Relaxed structures from a DFT study of a neutral Ga atom on Si's site in clean Si(001)-2×1, with its top layer of Sb

They can include metastable forms and reference structures, such as a clean host or a free molecule. Learned potentials proposed many of the starting structures, and made any amorphous part.

A slab (GaH32Sb16Si207, net moment 1 μB), relaxed in r2SCAN+rVV10 with the first 64 atoms held:
256
Lattice="15.3748 0 0 0 15.3748 0 0 0 32.5" pbc="T T F"
H 1.133 1.922 6
H 2.711 1.922 6
H 4.977 1.922 6
H 6.554 1.922 6
H 8.82 1.922 6
H 10.398 1.922 6
H 12.664 1.922 6
H 14.242 1.922 6
H 1.133 5.766 6
H 2.711 5.766 6
H 4.977 5.766 6
H 6.554 5.766 6
H 8.82 5.766 6
H 10.398 5.766 6
H 12.664 5.766 6
H 14.242 5.766 6
H 1.133 9.609 6
H 2.711 9.609 6
H 4.977 9.609 6
H 6.554 9.609 6
H 8.82 9.609 6
H 10.398 9.609 6
H 12.664 9.609 6
H 14.242 9.609 6
H 1.133 13.453 6
H 2.711 13.453 6
H 4.977 13.453 6
H 6.554 13.453 6
H 8.82 13.453 6
H 10.398 13.453 6
H 12.664 13.453 6
H 14.242 13.453 6
Si 0 1.922 6.968
Si 3.844 1.922 6.968
Si 7.687 1.922 6.968
Si 11.531 1.922 6.968
Si 0 5.766 6.968
Si 3.844 5.766 6.968
Si 7.687 5.766 6.968
Si 11.531 5.766 6.968
Si 0 9.609 6.968
Si 3.844 9.609 6.968
Si 7.687 9.609 6.968
Si 11.531 9.609 6.968
Si 0 13.453 6.968
Si 3.844 13.453 6.968
Si 7.687 13.453 6.968
Si 11.531 13.453 6.968
Si 0 0 8.327
Si 3.844 0 8.327
Si 7.687 0 8.327
Si 11.531 0 8.327
Si 0 3.844 8.327
Si 3.844 3.844 8.327
Si 7.687 3.844 8.327
Si 11.531 3.844 8.327
Si 0 7.687 8.327
Si 3.844 7.687 8.327
Si 7.687 7.687 8.327
Si 11.531 7.687 8.327
Si 0 11.531 8.327
Si 3.844 11.531 8.327
Si 7.687 11.531 8.327
Si 11.531 11.531 8.327
Si 1.922 0 9.681
Si 5.766 0 9.687
Si 9.609 0 9.681
Si 13.453 0 9.687
Si 1.922 3.843 9.682
Si 5.766 3.844 9.687
Si 9.609 3.844 9.681
Si 13.453 3.843 9.688
Si 1.922 7.688 9.682
Si 5.766 7.687 9.687
Si 9.609 7.688 9.681
Si 13.453 7.688 9.688
Si 1.922 11.531 9.681
Si 5.766 11.531 9.687
Si 9.609 11.531 9.681
Si 13.453 11.531 9.687
Si 1.922 1.921 11.038
Si 5.766 1.921 11.048
Si 9.609 1.922 11.037
Si 13.453 1.921 11.049
Si 1.922 5.765 11.037
Si 5.766 5.765 11.048
Si 9.609 5.766 11.037
Si 13.453 5.766 11.048
Si 1.922 9.61 11.038
Si 5.766 9.609 11.048
Si 9.609 9.61 11.037
Si 13.453 9.61 11.049
Si 1.923 13.453 11.036
Si 5.766 13.453 11.047
Si 9.608 13.453 11.037
Si 13.452 13.453 11.048
Si 0.007 1.92 12.401
Si 3.838 1.921 12.402
Si 7.693 1.921 12.402
Si 11.524 1.921 12.402
Si 0.007 5.765 12.401
Si 3.838 5.765 12.402
Si 7.693 5.765 12.402
Si 11.524 5.766 12.401
Si 0.007 9.611 12.401
Si 3.838 9.61 12.402
Si 7.693 9.609 12.402
Si 11.524 9.61 12.402
Si 0.007 13.453 12.398
Si 3.839 13.453 12.402
Si 7.693 13.453 12.401
Si 11.523 13.453 12.401
Si 3.836 -0.001 13.762
Si 7.697 -0.001 13.761
Si 11.519 -0.001 13.761
Si 0.01 3.843 13.759
Si 3.834 3.843 13.761
Si 7.697 3.843 13.761
Si 11.52 3.843 13.76
Si 0.01 7.688 13.759
Si 3.834 7.688 13.761
Si 7.697 7.687 13.761
Si 11.52 7.688 13.76
Si 0.01 11.534 13.759
Si 3.836 11.532 13.762
Si 7.696 11.532 13.761
Si 11.519 11.532 13.761
Si 0.01 15.372 13.759
Si 5.767 0 15.102
Si 9.607 0 15.142
Si 1.922 3.843 15.139
Si 5.766 3.844 15.1
Si 9.608 3.844 15.14
Si 13.453 3.842 15.096
Si 1.922 7.688 15.139
Si 5.766 7.687 15.1
Si 9.608 7.687 15.141
Si 13.453 7.688 15.096
Si 1.923 11.534 15.139
Si 5.767 11.531 15.102
Si 9.607 11.531 15.142
Si 13.453 11.535 15.096
Si 1.923 15.372 15.139
Si 13.453 15.371 15.096
Si 13.453 1.918 16.443
Si 13.453 5.765 16.445
Si 13.454 9.613 16.443
Si 1.92 1.919 16.504
Si 5.766 1.922 16.452
Si 9.606 1.922 16.509
Si 1.921 5.765 16.505
Si 5.765 5.765 16.451
Si 9.608 5.765 16.508
Si 1.92 9.612 16.504
Si 5.766 9.608 16.453
Si 9.606 9.609 16.509
Si 1.926 13.453 16.512
Si 5.767 13.453 16.455
Si 9.607 13.453 16.511
Si 13.451 13.453 16.452
Si 3.871 1.92 17.835
Si 7.655 1.929 17.844
Si 11.564 1.919 17.83
Si 15.342 1.919 17.833
Si 3.872 5.765 17.835
Si 7.656 5.765 17.84
Si 11.564 5.765 17.832
Si 15.343 5.765 17.833
Si 3.871 9.611 17.835
Si 7.655 9.602 17.845
Si 11.564 9.612 17.83
Si 15.342 9.612 17.832
Si 3.88 13.453 17.848
Si 7.657 13.453 17.847
Si 11.558 13.453 17.842
Si 15.345 13.453 17.837
Si 3.891 0.005 19.204
Si 7.645 0.005 19.203
Si 11.572 0.003 19.197
Si 15.333 -0.001 19.194
Si 3.882 3.841 19.191
Si 7.642 3.85 19.209
Si 11.577 3.839 19.184
Si 15.329 3.841 19.189
Si 3.881 7.69 19.191
Si 7.642 7.68 19.209
Si 11.577 7.691 19.185
Si 15.329 7.69 19.189
Si 3.891 11.526 19.204
Si 7.644 11.526 19.203
Si 11.572 11.528 19.198
Si 15.333 11.531 19.194
Si 1.922 0.001 20.468
Si 9.609 0.009 20.474
Si 1.915 3.843 20.461
Si 9.622 3.857 20.46
Si 1.915 7.688 20.461
Si 9.621 7.671 20.462
Si 1.922 11.53 20.468
Si 9.608 11.52 20.475
Si 13.454 -0.001 20.638
Si 13.451 3.844 20.633
Si 5.75 3.86 20.641
Si 5.75 7.671 20.641
Si 13.452 7.687 20.633
Si 13.454 11.532 20.638
Si 5.771 0.012 20.654
Si 5.771 11.519 20.654
Si 1.923 1.924 21.792
Si 9.617 1.94 21.795
Si 1.886 5.766 21.784
Si 9.618 5.763 21.798
Si 1.922 9.607 21.792
Si 9.616 9.588 21.795
Si 1.922 13.453 21.792
Si 9.611 13.452 21.789
Si 13.459 1.921 22.028
Si 13.449 5.766 22.03
Si 13.458 9.61 22.029
Si 5.761 13.453 22.039
Si 13.454 13.453 22.034
Si 5.769 1.945 22.051
Si 5.711 5.766 22.056
Si 5.768 9.587 22.051
Si 3.679 5.766 23.241
Si 11.428 5.764 23.241
Si 7.8 13.452 23.244
Si 0.113 1.922 23.252
Si 3.727 1.93 23.261
Si 11.431 1.931 23.253
Si 7.815 1.995 23.264
Si 0.092 5.765 23.251
Ga 7.765 5.766 23.269
Si 7.814 9.535 23.264
Si 0.113 9.609 23.252
Si 3.726 9.601 23.261
Si 11.43 9.598 23.253
Si 0.114 13.453 23.255
Si 3.727 13.453 23.259
Si 11.418 13.452 23.254
Sb 0.446 0.001 24.938
Sb 3.393 0.003 24.94
Sb 8.151 0.02 24.947
Sb 11.088 0.005 24.94
Sb 0.425 3.844 24.936
Sb 3.369 3.854 24.938
Sb 0.425 7.686 24.936
Sb 3.369 7.678 24.938
Sb 0.446 11.529 24.938
Sb 3.393 11.528 24.941
Sb 8.15 11.51 24.947
Sb 11.087 11.526 24.94
Sb 11.159 3.847 24.957
Sb 11.158 7.682 24.957
Sb 8.244 3.813 25.088
Sb 8.242 7.713 25.085

A slab (GaH32Sb16Si207, net moment 1 μB), relaxed in r2SCAN+rVV10 with the first 64 atoms held:
256
Lattice="15.3748 0 0 0 15.3748 0 0 0 32.5" pbc="T T F"
H 1.133 1.922 6
H 2.711 1.922 6
H 4.977 1.922 6
H 6.554 1.922 6
H 8.82 1.922 6
H 10.398 1.922 6
H 12.664 1.922 6
H 14.242 1.922 6
H 1.133 5.766 6
H 2.711 5.766 6
H 4.977 5.766 6
H 6.554 5.766 6
H 8.82 5.766 6
H 10.398 5.766 6
H 12.664 5.766 6
H 14.242 5.766 6
H 1.133 9.609 6
H 2.711 9.609 6
H 4.977 9.609 6
H 6.554 9.609 6
H 8.82 9.609 6
H 10.398 9.609 6
H 12.664 9.609 6
H 14.242 9.609 6
H 1.133 13.453 6
H 2.711 13.453 6
H 4.977 13.453 6
H 6.554 13.453 6
H 8.82 13.453 6
H 10.398 13.453 6
H 12.664 13.453 6
H 14.242 13.453 6
Si 0 1.922 6.968
Si 3.844 1.922 6.968
Si 7.687 1.922 6.968
Si 11.531 1.922 6.968
Si 0 5.766 6.968
Si 3.844 5.766 6.968
Si 7.687 5.766 6.968
Si 11.531 5.766 6.968
Si 0 9.609 6.968
Si 3.844 9.609 6.968
Si 7.687 9.609 6.968
Si 11.531 9.609 6.968
Si 0 13.453 6.968
Si 3.844 13.453 6.968
Si 7.687 13.453 6.968
Si 11.531 13.453 6.968
Si 0 0 8.327
Si 3.844 0 8.327
Si 7.687 0 8.327
Si 11.531 0 8.327
Si 0 3.844 8.327
Si 3.844 3.844 8.327
Si 7.687 3.844 8.327
Si 11.531 3.844 8.327
Si 0 7.687 8.327
Si 3.844 7.687 8.327
Si 7.687 7.687 8.327
Si 11.531 7.687 8.327
Si 0 11.531 8.327
Si 3.844 11.531 8.327
Si 7.687 11.531 8.327
Si 11.531 11.531 8.327
Si 1.922 0 9.682
Si 5.766 0 9.687
Si 9.609 0 9.682
Si 13.453 0.001 9.687
Si 1.922 3.844 9.682
Si 5.766 3.844 9.687
Si 9.609 3.844 9.682
Si 13.453 3.844 9.687
Si 1.922 7.687 9.682
Si 5.765 7.687 9.687
Si 9.609 7.688 9.682
Si 13.453 7.688 9.687
Si 1.922 11.531 9.682
Si 5.765 11.531 9.687
Si 9.609 11.531 9.682
Si 13.453 11.53 9.687
Si 1.922 1.922 11.038
Si 5.766 1.922 11.047
Si 9.609 1.922 11.038
Si 13.453 1.922 11.048
Si 1.922 5.766 11.038
Si 5.766 5.766 11.048
Si 9.609 5.766 11.038
Si 13.453 5.766 11.048
Si 1.922 9.609 11.038
Si 5.766 9.609 11.047
Si 9.609 9.61 11.038
Si 13.453 9.609 11.048
Si 1.922 13.453 11.038
Si 5.766 13.453 11.047
Si 9.609 13.453 11.038
Si 13.453 13.453 11.045
Si 0.007 1.922 12.402
Si 3.838 1.922 12.402
Si 7.693 1.922 12.402
Si 11.525 1.922 12.402
Si 0.006 5.766 12.401
Si 3.838 5.766 12.401
Si 7.693 5.766 12.401
Si 11.525 5.766 12.401
Si 0.007 9.609 12.402
Si 3.838 9.609 12.402
Si 7.693 9.609 12.402
Si 11.524 9.61 12.402
Si 0.005 13.453 12.399
Si 3.839 13.453 12.401
Si 7.692 13.453 12.401
Si 11.526 13.453 12.4
Si 0.008 -0.001 13.759
Si 3.835 0 13.761
Si 7.696 0 13.76
Si 11.523 -0.001 13.759
Si 0.009 3.844 13.76
Si 3.834 3.844 13.76
Si 7.697 3.844 13.76
Si 11.522 3.844 13.76
Si 0.009 7.687 13.76
Si 3.834 7.687 13.76
Si 7.697 7.687 13.76
Si 11.522 7.687 13.76
Si 0.008 11.533 13.759
Si 3.835 11.531 13.76
Si 7.696 11.531 13.761
Si 11.523 11.533 13.759
Si 5.766 0.001 15.102
Si 13.453 0.001 15.1
Si 1.922 3.845 15.138
Si 5.766 3.845 15.099
Si 9.61 3.844 15.138
Si 13.453 3.845 15.099
Si 1.922 7.687 15.138
Si 5.766 7.686 15.099
Si 9.609 7.687 15.138
Si 13.453 7.687 15.099
Si 1.922 11.534 15.136
Si 5.766 11.531 15.102
Si 9.609 11.534 15.136
Si 13.453 11.531 15.1
Si 1.922 15.373 15.136
Si 9.61 15.372 15.136
Si 13.453 13.454 16.449
Si 1.919 1.92 16.501
Si 5.766 1.924 16.453
Si 9.613 1.918 16.5
Si 13.453 1.924 16.45
Si 1.923 5.767 16.507
Si 5.766 5.766 16.453
Si 9.608 5.765 16.507
Si 13.453 5.766 16.45
Si 1.919 9.613 16.5
Si 5.766 9.607 16.454
Si 9.612 9.612 16.501
Si 13.453 9.608 16.45
Si 1.925 13.454 16.508
Si 5.766 13.453 16.456
Si 9.606 13.453 16.508
Si 3.867 1.924 17.832
Si 7.665 1.922 17.831
Si 11.56 1.924 17.835
Si 15.346 1.926 17.836
Si 3.873 5.767 17.839
Si 7.658 5.765 17.839
Si 11.561 5.766 17.836
Si 15.346 5.767 17.836
Si 3.866 9.61 17.831
Si 7.664 9.608 17.832
Si 11.56 9.607 17.836
Si 15.346 9.609 17.835
Si 3.875 13.454 17.846
Si 7.656 13.453 17.845
Si 11.559 13.453 17.834
Si 15.347 13.454 17.834
Si 3.888 0.009 19.203
Si 7.644 0.007 19.202
Si 11.572 0 19.191
Si 15.335 0.002 19.191
Si 3.889 3.841 19.199
Si 7.643 3.838 19.199
Si 11.569 3.845 19.196
Si 15.338 3.847 19.196
Si 3.888 7.694 19.199
Si 7.643 7.69 19.2
Si 11.568 7.686 19.196
Si 15.338 7.688 19.196
Si 3.888 11.525 19.203
Si 7.644 11.524 19.203
Si 11.572 11.531 19.191
Si 15.335 11.533 19.191
Si 1.92 0.008 20.469
Si 9.612 0.005 20.469
Si 1.924 3.858 20.475
Si 9.608 3.855 20.475
Si 1.924 7.679 20.475
Si 9.608 7.676 20.476
Si 1.92 11.528 20.469
Si 9.612 11.526 20.469
Si 13.453 3.843 20.63
Si 5.767 3.85 20.622
Si 5.765 7.685 20.622
Si 13.453 7.69 20.631
Si 13.453 11.536 20.629
Si 13.453 15.372 20.629
Si 5.766 0.013 20.65
Si 5.766 11.521 20.651
Si 1.92 1.932 21.795
Si 9.613 1.929 21.795
Si 1.913 5.769 21.826
Si 9.619 5.765 21.826
Si 1.919 9.605 21.795
Si 9.611 9.602 21.795
Si 1.922 13.455 21.788
Si 9.61 13.453 21.788
Si 13.454 1.916 22.018
Si 13.453 5.766 22.019
Si 13.453 9.618 22.018
Si 5.766 13.454 22.04
Si 13.453 13.454 22.028
Si 5.767 1.946 22.052
Ga 5.766 5.765 22.134
Si 5.765 9.586 22.054
Si 0.102 1.924 23.247
Si 11.431 1.922 23.247
Si 0.101 9.611 23.247
Si 11.43 9.61 23.247
Si 3.729 13.457 23.249
Si 7.803 13.454 23.249
Si 3.722 1.954 23.264
Si 7.812 1.951 23.265
Si 0.083 5.767 23.254
Si 3.689 5.773 23.313
Si 7.843 5.767 23.314
Si 11.449 5.766 23.254
Si 3.72 9.585 23.266
Si 7.811 9.582 23.266
Si 0.113 13.455 23.25
Si 11.419 13.453 23.25
Sb 0.445 0.003 24.933
Sb 3.39 0.008 24.937
Sb 8.143 0.005 24.937
Sb 11.087 0.002 24.933
Sb 0.361 3.84 24.942
Sb 11.172 3.839 24.942
Sb 0.358 7.694 24.942
Sb 11.172 7.693 24.942
Sb 0.444 11.531 24.933
Sb 3.389 11.531 24.938
Sb 8.142 11.528 24.938
Sb 11.087 11.531 24.934
Sb 3.3 3.845 24.985
Sb 8.233 3.842 24.986
Sb 3.297 7.694 24.988
Sb 8.234 7.69 24.988

A slab (GaH32Sb16Si207, net moment 1 μB), relaxed in r2SCAN+rVV10 with the first 64 atoms held:
256
Lattice="15.3748 0 0 0 15.3748 0 0 0 32.5" pbc="T T F"
H 1.133 1.922 6
H 2.711 1.922 6
H 4.977 1.922 6
H 6.554 1.922 6
H 8.82 1.922 6
H 10.398 1.922 6
H 12.664 1.922 6
H 14.242 1.922 6
H 1.133 5.766 6
H 2.711 5.766 6
H 4.977 5.766 6
H 6.554 5.766 6
H 8.82 5.766 6
H 10.398 5.766 6
H 12.664 5.766 6
H 14.242 5.766 6
H 1.133 9.609 6
H 2.711 9.609 6
H 4.977 9.609 6
H 6.554 9.609 6
H 8.82 9.609 6
H 10.398 9.609 6
H 12.664 9.609 6
H 14.242 9.609 6
H 1.133 13.453 6
H 2.711 13.453 6
H 4.977 13.453 6
H 6.554 13.453 6
H 8.82 13.453 6
H 10.398 13.453 6
H 12.664 13.453 6
H 14.242 13.453 6
Si 0 1.922 6.968
Si 3.844 1.922 6.968
Si 7.687 1.922 6.968
Si 11.531 1.922 6.968
Si 0 5.766 6.968
Si 3.844 5.766 6.968
Si 7.687 5.766 6.968
Si 11.531 5.766 6.968
Si 0 9.609 6.968
Si 3.844 9.609 6.968
Si 7.687 9.609 6.968
Si 11.531 9.609 6.968
Si 0 13.453 6.968
Si 3.844 13.453 6.968
Si 7.687 13.453 6.968
Si 11.531 13.453 6.968
Si 0 0 8.327
Si 3.844 0 8.327
Si 7.687 0 8.327
Si 11.531 0 8.327
Si 0 3.844 8.327
Si 3.844 3.844 8.327
Si 7.687 3.844 8.327
Si 11.531 3.844 8.327
Si 0 7.687 8.327
Si 3.844 7.687 8.327
Si 7.687 7.687 8.327
Si 11.531 7.687 8.327
Si 0 11.531 8.327
Si 3.844 11.531 8.327
Si 7.687 11.531 8.327
Si 11.531 11.531 8.327
Si 1.922 0.001 9.682
Si 5.766 0.001 9.687
Si 9.609 0.001 9.681
Si 13.453 0.001 9.687
Si 1.922 3.844 9.682
Si 5.766 3.844 9.687
Si 9.609 3.844 9.681
Si 13.453 3.844 9.687
Si 1.922 7.687 9.682
Si 5.766 7.687 9.687
Si 9.609 7.687 9.681
Si 13.453 7.687 9.687
Si 1.922 11.53 9.681
Si 5.766 11.531 9.687
Si 9.609 11.53 9.681
Si 13.453 11.531 9.687
Si 1.922 1.923 11.039
Si 5.766 1.922 11.048
Si 9.609 1.922 11.038
Si 13.452 1.923 11.048
Si 1.922 5.766 11.038
Si 5.766 5.766 11.049
Si 9.609 5.766 11.038
Si 13.452 5.766 11.049
Si 1.922 9.608 11.039
Si 5.766 9.609 11.048
Si 9.609 9.609 11.037
Si 13.452 9.609 11.048
Si 1.922 13.453 11.035
Si 5.766 13.453 11.047
Si 9.609 13.453 11.036
Si 13.452 13.453 11.047
Si 0.005 1.923 12.402
Si 3.838 1.924 12.402
Si 7.694 1.923 12.402
Si 11.524 1.923 12.402
Si 0.006 5.765 12.402
Si 3.838 5.766 12.402
Si 7.694 5.766 12.403
Si 11.524 5.766 12.403
Si 0.005 9.607 12.402
Si 3.839 9.608 12.402
Si 7.694 9.608 12.402
Si 11.525 9.608 12.402
Si 0.006 13.453 12.399
Si 3.837 13.453 12.398
Si 7.695 13.453 12.4
Si 11.524 13.453 12.4
Si 0.01 -0.001 13.758
Si 3.833 -0.001 13.757
Si 7.698 0 13.759
Si 11.521 0 13.76
Si 0.008 3.845 13.763
Si 3.836 3.845 13.762
Si 7.699 3.844 13.763
Si 11.52 3.844 13.763
Si 0.008 7.686 13.763
Si 3.836 7.687 13.763
Si 7.699 7.687 13.763
Si 11.52 7.687 13.763
Si 0.01 11.531 13.758
Si 3.834 11.532 13.758
Si 7.698 11.531 13.76
Si 11.521 11.531 13.76
Si 1.922 0.001 15.137
Si 5.765 -0.001 15.095
Si 9.609 0.002 15.14
Si 1.922 3.845 15.14
Si 5.768 3.847 15.102
Si 9.609 3.846 15.145
Si 13.45 3.846 15.103
Si 1.922 7.687 15.14
Si 5.768 7.686 15.103
Si 9.61 7.686 15.144
Si 13.45 7.685 15.103
Si 1.922 11.532 15.136
Si 5.766 11.533 15.096
Si 9.61 11.53 15.141
Si 13.453 11.531 15.096
Si 13.453 15.373 15.095
Si 5.764 1.919 16.445
Si 13.455 1.919 16.446
Si 5.764 9.612 16.447
Si 13.454 9.611 16.448
Si 5.766 13.453 16.447
Si 13.454 13.453 16.447
Si 1.922 1.921 16.504
Si 9.61 1.923 16.511
Si 1.922 5.766 16.507
Si 5.773 5.766 16.459
Si 9.609 5.766 16.516
Si 13.446 5.766 16.46
Si 1.922 9.611 16.504
Si 9.61 9.608 16.512
Si 1.922 13.453 16.503
Si 9.61 13.453 16.507
Si 3.874 1.922 17.833
Si 7.652 1.921 17.835
Si 11.566 1.921 17.837
Si 15.345 1.922 17.834
Si 3.875 5.767 17.837
Si 15.344 5.766 17.838
Si 3.874 9.612 17.833
Si 7.654 9.611 17.837
Si 11.565 9.61 17.839
Si 15.345 9.611 17.834
Si 3.873 13.454 17.833
Si 7.657 13.453 17.835
Si 11.562 13.453 17.836
Si 15.346 13.453 17.833
Si 7.664 5.766 17.855
Si 11.555 5.766 17.856
Si 3.886 0 19.191
Si 7.644 0 19.195
Si 11.577 0 19.195
Si 15.334 -0.001 19.192
Si 3.888 3.842 19.192
Si 7.648 3.835 19.204
Si 11.571 3.836 19.206
Si 15.332 3.842 19.193
Si 3.887 7.692 19.192
Si 7.648 7.694 19.207
Si 11.571 7.693 19.209
Si 15.332 7.691 19.193
Si 3.886 11.534 19.192
Si 7.644 11.531 19.196
Si 11.576 11.531 19.197
Si 15.334 11.533 19.192
Si 1.923 0 20.463
Si 1.923 3.842 20.46
Si 9.608 3.801 20.476
Si 1.922 7.691 20.46
Si 9.607 7.737 20.48
Si 1.922 11.533 20.464
Si 9.61 11.55 20.466
Si 9.61 15.358 20.464
Si 5.763 -0.001 20.636
Si 13.457 -0.001 20.637
Si 5.763 3.846 20.639
Si 13.457 3.846 20.641
Si 5.761 7.69 20.639
Si 13.458 7.688 20.642
Si 5.763 11.535 20.637
Si 13.457 11.534 20.638
Si 1.923 1.922 21.789
Si 9.612 1.896 21.785
Si 1.925 5.767 21.78
Ga 9.619 5.763 21.799
Si 1.923 9.611 21.789
Si 9.611 9.638 21.792
Si 1.923 13.454 21.79
Si 9.61 13.455 21.794
Si 5.762 1.921 22.027
Si 13.46 1.92 22.028
Si 5.741 5.768 22.033
Si 13.482 5.767 22.038
Si 5.761 9.614 22.029
Si 13.458 9.613 22.03
Si 5.765 13.455 22.033
Si 13.455 13.454 22.033
Si 7.794 1.919 23.244
Si 11.428 1.92 23.246
Si 0.133 5.767 23.246
Si 3.717 5.767 23.246
Si 7.792 9.622 23.25
Si 0.116 1.921 23.251
Si 3.731 1.921 23.251
Si 7.735 5.774 23.267
Si 11.489 5.775 23.274
Si 0.116 9.612 23.252
Si 3.73 9.613 23.252
Si 11.428 9.619 23.252
Si 0.114 13.454 23.253
Si 3.731 13.454 23.253
Si 7.8 13.457 23.253
Si 11.42 13.457 23.253
Sb 0.449 0.001 24.937
Sb 3.397 0.001 24.937
Sb 8.134 0.003 24.938
Sb 11.086 0.003 24.937
Sb 0.453 3.846 24.931
Sb 3.399 3.846 24.931
Sb 8.125 3.844 24.915
Sb 11.103 3.844 24.922
Sb 0.452 7.688 24.932
Sb 3.397 7.688 24.931
Sb 8.124 7.697 24.922
Sb 11.102 7.698 24.932
Sb 0.449 11.533 24.937
Sb 3.396 11.533 24.937
Sb 8.134 11.539 24.939
Sb 11.086 11.538 24.939
